Relaxed crystal structures

Cs2TaNBr4 (P4mm), relaxed in HSEsol:
{"group": "P4mm", "cell": {"a": 8.146, "c": 4.172}, "sites": [["Ta", "1a", 0, 0, 0.06], ["N", "1a", 0, 0, 0.4808], ["Br", "4d", 0.2255, 0.2255, -0.0087], ["Cs", "2c", 0.5, 0, 0.4939]]}

CsRe2N5 (P321), relaxed in HSEsol:
{"group": "P321", "cell": {"a": 5.702, "c": 5.415}, "sites": [["Cs", "1b", 0, 0, 0.5], ["Re", "2d", "1/3", "2/3", 0.0973], ["N", "2d", "1/3", "2/3", 0.4073], ["N", "3e", 0.3922, 0, 0]]}

CsW2O2N3 (P321), relaxed in HSEsol:
{"group": "P321", "cell": {"a": 5.71, "c": 5.588}, "sites": [["Cs", "1b", 0, 0, 0.5], ["W", "2d", "1/3", "2/3", 0.1008], ["O", "2d", "1/3", "2/3", 0.41], ["N", "3e", 0.3925, 0, 0]]}

CsBPO4F (P213), relaxed in HSEsol:
{"group": "P2_13", "cell": {"a": 7.694}, "sites": [["Cs", "4a", 0.1251, 0.1251, 0.1251], ["P", "4a", 0.3987, 0.3987, 0.3987], ["O", "4a", 0.5094, 0.5094, 0.5094], ["B", "4a", 0.8628, 0.8628, 0.8628], ["F", "4a", 0.7578, 0.7578, 0.7578], ["O", "12b", 0.4621, 0.2082, 0.3773]]}

CsBe(SO4)F (P213), relaxed in HSEsol:
{"group": "P2_13", "cell": {"a": 7.889}, "sites": [["Cs", "4a", 0.1172, 0.1172, 0.1172], ["S", "4a", 0.3889, 0.3889, 0.3889], ["O", "4a", 0.494, 0.494, 0.494], ["Be", "4a", 0.8505, 0.8505, 0.8505], ["F", "4a", 0.742, 0.742, 0.742], ["O", "12b", 0.454, 0.2139, 0.3732]]}

CsBAsO4F (P213), relaxed in HSEsol:
{"group": "P2_13", "cell": {"a": 7.906}, "sites": [["Cs", "4a", 0.1242, 0.1242, 0.1242], ["As", "4a", 0.3976, 0.3976, 0.3976], ["O", "4a", 0.516, 0.516, 0.516], ["B", "4a", 0.8695, 0.8695, 0.8695], ["F", "4a", 0.7669, 0.7669, 0.7669], ["O", "12b", 0.4569, 0.1923, 0.3737]]}

CsAl(PO4)F (P3), relaxed in HSEsol:
{"group": "P3", "cell": {"a": 4.981, "c": 6.733}, "sites": [["Cs", "1a", 0, 0, 0.51], ["Al", "1b", "1/3", "2/3", 0.0573], ["F", "1b", "1/3", "2/3", 0.3073], ["P", "1c", "2/3", "1/3", 0.8901], ["O", "1c", "2/3", "1/3", 0.6694], ["O", "3d", 0.4057, 0.0261, -0.0236]]}

CsP2N3F2 (P4332), relaxed in HSEsol:
{"group": "P4_332", "cell": {"a": 8.208}, "sites": [["Cs", "4a", 0.125, 0.125, 0.125], ["P", "8c", 0.3691, 0.3691, 0.3691], ["F", "8c", 0.4821, 0.4821, 0.4821], ["N", "12d", 0.125, 0.5585, 0.6915]]}

CsAl(PO4)F (P3), relaxed in HSEsol:
{"group": "P3", "cell": {"a": 5.2, "c": 5.776}, "sites": [["Cs", "1a", 0, 0, 0], ["Al", "1b", "1/3", "2/3", 0.508], ["F", "1b", "1/3", "2/3", 0.7971], ["P", "1c", "2/3", "1/3", 0.5068], ["O", "1c", "2/3", "1/3", 0.7627], ["O", "3d", 0.4604, 0.0226, 0.4006]]}

CsIn(AsO4)F (Pna21), relaxed in HSEsol:
{"group": "Pna2_1", "cell": {"a": 13.879, "b": 6.906, "c": 11.331}, "sites": [["Cs", "4a", 0.3838, 0.7775, 0.668], ["Cs", "4a", 0.1054, 0.6917, 0.9184], ["In", "4a", 0.3871, 0.4956, 0.9772], ["In", "4a", 0.2461, 0.2524, 0.7287], ["As", "4a", 0.4999, 0.325, 0.7288], ["As", "4a", 0.1814, 0.5002, 0.4757], ["O", "4a", 0.4874, 0.4834, 0.8401], ["O", "4a", 0.5111, 0.4614, 0.607], ["O", "4a", 0.3995, 0.1933, 0.7121], ["O", "4a", 0.5962, 0.1833, 0.7493], ["F", "4a", 0.2239, 0.9782, 0.3488], ["F", "4a", 0.2277, 0.0335, 0.5979], ["O", "4a", 0.1135, 0.3059, 0.4446], ["O", "4a", 0.1116, 0.6919, 0.5047], ["O", "4a", 0.2558, 0.5412, 0.3606], ["O", "4a", 0.2555, 0.4521, 0.5897]]}

CsSc(AsO4)F (Pna21), relaxed in HSEsol:
{"group": "Pna2_1", "cell": {"a": 13.786, "b": 6.87, "c": 11.218}, "sites": [["Cs", "4a", 0.3824, 0.7777, 0.666], ["Cs", "4a", 0.1069, 0.6931, 0.9152], ["Sc", "4a", 0.387, 0.4945, 0.979], ["Sc", "4a", 0.2464, 0.2522, 0.7297], ["As", "4a", 0.4999, 0.3249, 0.7297], ["As", "4a", 0.1808, 0.4989, 0.4762], ["O", "4a", 0.4845, 0.4796, 0.8436], ["O", "4a", 0.515, 0.4625, 0.6075], ["O", "4a", 0.398, 0.197, 0.7095], ["O", "4a", 0.5983, 0.1875, 0.7513], ["F", "4a", 0.2217, 0.9616, 0.3515], ["F", "4a", 0.2232, 0.0451, 0.6007], ["O", "4a", 0.1144, 0.3005, 0.4456], ["O", "4a", 0.1132, 0.696, 0.5042], ["O", "4a", 0.2536, 0.5405, 0.3585], ["O", "4a", 0.2532, 0.4516, 0.593]]}

Cs2KMoOF5 (I4mm), relaxed in r2SCAN:
{"group": "I4mm", "cell": {"a": 6.494, "c": 9.154}, "sites": [["Cs", "4b", 0, 0.5, 0.25], ["Mo", "2a", 0, 0, 0.012], ["O", "2a", 0, 0, 0.2084], ["K", "2a", 0, 0, 0.4964], ["F", "2a", 0, 0, 0.7792], ["F", "8c", 0.2204, 0.2204, 0.9946]]}

CsBePO3F2 (P213), relaxed in r2SCAN:
{"group": "P2_13", "cell": {"a": 7.938}, "sites": [["Cs", "4a", 0.0899, 0.0899, 0.0899], ["P", "4a", 0.3696, 0.3696, 0.3696], ["F", "4a", 0.4844, 0.4844, 0.4844], ["Be", "4a", 0.8215, 0.8215, 0.8215], ["F", "4a", 0.7107, 0.7107, 0.7107], ["O", "12b", 0.4808, 0.2301, 0.3045]]}

CsAl(PO4)F (P213), relaxed in HSEsol:
{"group": "P2_13", "cell": {"a": 8.386}, "sites": [["Cs", "4a", 0.1399, 0.1399, 0.1399], ["P", "4a", 0.3939, 0.3939, 0.3939], ["O", "4a", 0.4961, 0.4961, 0.4961], ["Al", "4a", 0.8527, 0.8527, 0.8527], ["F", "4a", 0.7371, 0.7371, 0.7371], ["O", "12b", 0.4562, 0.2219, 0.3721]]}

CsLu(AsO4)F (Pna21), relaxed in HSEsol:
{"group": "Pna2_1", "cell": {"a": 14.163, "b": 7.027, "c": 11.689}, "sites": [["Cs", "4a", 0.3793, 0.7745, 0.668], ["Cs", "4a", 0.1048, 0.6971, 0.913], ["Lu", "4a", 0.3871, 0.4902, 0.9699], ["Lu", "4a", 0.2455, 0.251, 0.72], ["As", "4a", 0.4987, 0.3275, 0.7191], ["As", "4a", 0.1823, 0.493, 0.4649], ["O", "4a", 0.4843, 0.4787, 0.8289], ["O", "4a", 0.5126, 0.463, 0.602], ["O", "4a", 0.4002, 0.1998, 0.7004], ["O", "4a", 0.5942, 0.1929, 0.7399], ["F", "4a", 0.2256, 0.9725, 0.3408], ["F", "4a", 0.2283, 0.0345, 0.5901], ["O", "4a", 0.1151, 0.3013, 0.4385], ["O", "4a", 0.1165, 0.6857, 0.4903], ["O", "4a", 0.2513, 0.5294, 0.3499], ["O", "4a", 0.2533, 0.4494, 0.5768]]}

CsBPO4F (P3), relaxed in HSEsol:
{"group": "P3", "cell": {"a": 4.733, "c": 5.96}, "sites": [["Cs", "1a", 0, 0, 0], ["B", "1b", "1/3", "2/3", 0.4952], ["F", "1b", "1/3", "2/3", 0.7276], ["P", "1c", "2/3", "1/3", 0.5157], ["O", "1c", "2/3", "1/3", 0.7626], ["O", "3d", 0.4361, 0.994, 0.4081]]}

CsBPO4F (P3), relaxed in HSEsol:
{"group": "P3", "cell": {"a": 4.537, "c": 6.848}, "sites": [["Cs", "1a", 0, 0, 0.499], ["B", "1b", "1/3", "2/3", 0.0766], ["F", "1b", "1/3", "2/3", 0.2846], ["P", "1c", "2/3", "1/3", 0.9295], ["O", "1c", "2/3", "1/3", 0.7127], ["O", "3d", 0.3836, 0.9936, 0.0145]]}
